Relaxed point defects in Ba3ZnTa2O9 (P-3m1)

Each is one defect in a periodic cell, named by the atoms that it adds and removes. Nearby atoms may have rearranged, and its site needn't be the most stable one. Unless it was free, the lattice is the bulk crystal's, which may come from another functional.

One O vacancy (Ba18O53Ta12Zn6), relaxed in r2SCAN:
89
Lattice="-8.6768 -5.0096 0 8.6768 -5.0096 0 0 0 14.2288" pbc="T T T"
O 1.388 -7.481 0.033
Ba 2.892 -4.996 0.002
O 5.757 -4.985 0.008
O 1.411 -2.493 0.008
Ba -0.012 -0.007 0.002
O -1.506 -7.461 0.064
O -0.076 -4.984 0.064
Ta -5.777 -6.669 1.241
Ta 0.031 -6.698 1.21
Ta -2.897 -1.681 1.241
O -4.371 -5.884 2.255
O 4.35 -5.903 2.295
O 7.165 -5.865 2.296
O -7.174 -5.825 2.295
O -2.875 -3.292 2.255
O 2.877 -3.273 2.296
O -0.101 -8.214 2.352
O 1.278 -5.825 2.352
Ba 5.75 -3.415 2.416
Ba 0.048 -3.272 2.416
Ba -5.701 -3.388 2.461
Zn -2.353 -5.321 3.081
Zn 0.002 -10.016 3.596
Zn 2.89 -5.013 3.596
Ba -5.712 -6.643 4.703
Ba -2.888 -1.751 4.703
O 1.475 -9.142 4.83
O -2.865 -6.783 4.809
Ba 0.037 -6.701 4.755
O 2.87 -6.725 4.83
O 4.395 -4.17 4.816
O 7.188 -4.195 4.836
O -1.343 -4.146 4.809
O 1.443 -4.128 4.836
O 0.025 -1.721 4.816
O -4.43 -4.122 4.866
Ta 2.888 -8.347 5.885
Ta 5.797 -3.363 5.861
Ta 0.026 -3.339 5.861
Ba -2.884 -5.014 7.026
O -1.447 -7.524 7.129
O 4.324 -7.503 7.14
O -5.802 -5.003 7.14
O 0.008 -5.004 7.129
Ba 2.901 -5.005 7.128
O 5.779 -5.02 7.14
O -1.447 -2.502 7.115
O 1.452 -2.495 7.14
O 4.335 -2.506 7.115
Ba 0 -0.01 7.128
O 1.427 -7.503 7.156
Ta -5.781 -6.678 8.362
Ta -0.004 -6.677 8.367
Ta -2.892 -1.674 8.362
O -0.013 -8.284 9.443
O -7.174 -5.87 9.438
O -4.384 -5.873 9.42
O -1.406 -5.868 9.421
O 1.383 -5.866 9.443
O 4.389 -5.881 9.438
O -2.891 -3.286 9.42
O 2.892 -3.28 9.434
O -1.498 -0.865 9.434
Ba 2.889 -8.348 9.507
Ba -0.005 -3.337 9.511
Ba 5.78 -3.337 9.511
Zn -2.885 -5.014 10.615
Zn 0 -10.01 10.664
Zn 2.885 -5.014 10.664
Ba -0.015 -6.671 11.797
Ba 5.783 -6.662 11.804
Ba 2.877 -1.677 11.804
O -2.901 -6.73 11.929
O -4.409 -4.134 11.907
O -1.407 -4.142 11.929
O 4.384 -4.146 11.928
O -0.002 -1.724 11.928
O -1.491 -9.138 11.966
O 1.469 -9.137 11.951
O 2.863 -6.723 11.951
O 1.384 -4.159 11.966
Ta -5.773 -3.346 12.963
Ta -0.015 -3.326 12.983
Ta 5.766 -3.334 12.983
Ba -2.911 -4.999 14.144
O 4.306 -7.507 14.222
O -5.807 -4.985 14.222
O -1.476 -2.466 14.197
O 4.29 -2.498 14.197
